Relaxed crystal structures

YRh2Pb (Fm-3m), relaxed in r2SCAN:
{"group": "Fm-3m", "cell": {"a": 6.697}, "sites": [["Y", "4a", 0, 0, 0], ["Pb", "4b", 0.5, 0.5, 0.5], ["Rh", "8c", 0.25, 0.25, 0.25]]}

MgRh2Pb (Fm-3m), relaxed in r2SCAN:
{"group": "Fm-3m", "cell": {"a": 6.397}, "sites": [["Mg", "4a", 0, 0, 0], ["Pb", "4b", 0.5, 0.5, 0.5], ["Rh", "8c", 0.25, 0.25, 0.25]]}

Mg2RhPb (F-43m), relaxed in r2SCAN:
{"group": "F-43m", "cell": {"a": 6.681}, "sites": [["Pb", "4a", 0, 0, 0], ["Mg", "4b", 0.5, 0.5, 0.5], ["Rh", "4c", 0.25, 0.25, 0.25], ["Mg", "4d", 0.75, 0.75, 0.75]]}

Mg2RhPb (Fm-3m), relaxed in r2SCAN:
{"group": "Fm-3m", "cell": {"a": 6.694}, "sites": [["Rh", "4a", 0, 0, 0], ["Pb", "4b", 0.5, 0.5, 0.5], ["Mg", "8c", 0.25, 0.25, 0.25]]}

RhPb (Pm-3m), relaxed in r2SCAN:
{"group": "Pm-3m", "cell": {"a": 3.345}, "sites": [["Pb", "1a", 0, 0, 0], ["Rh", "1b", 0.5, 0.5, 0.5]]}
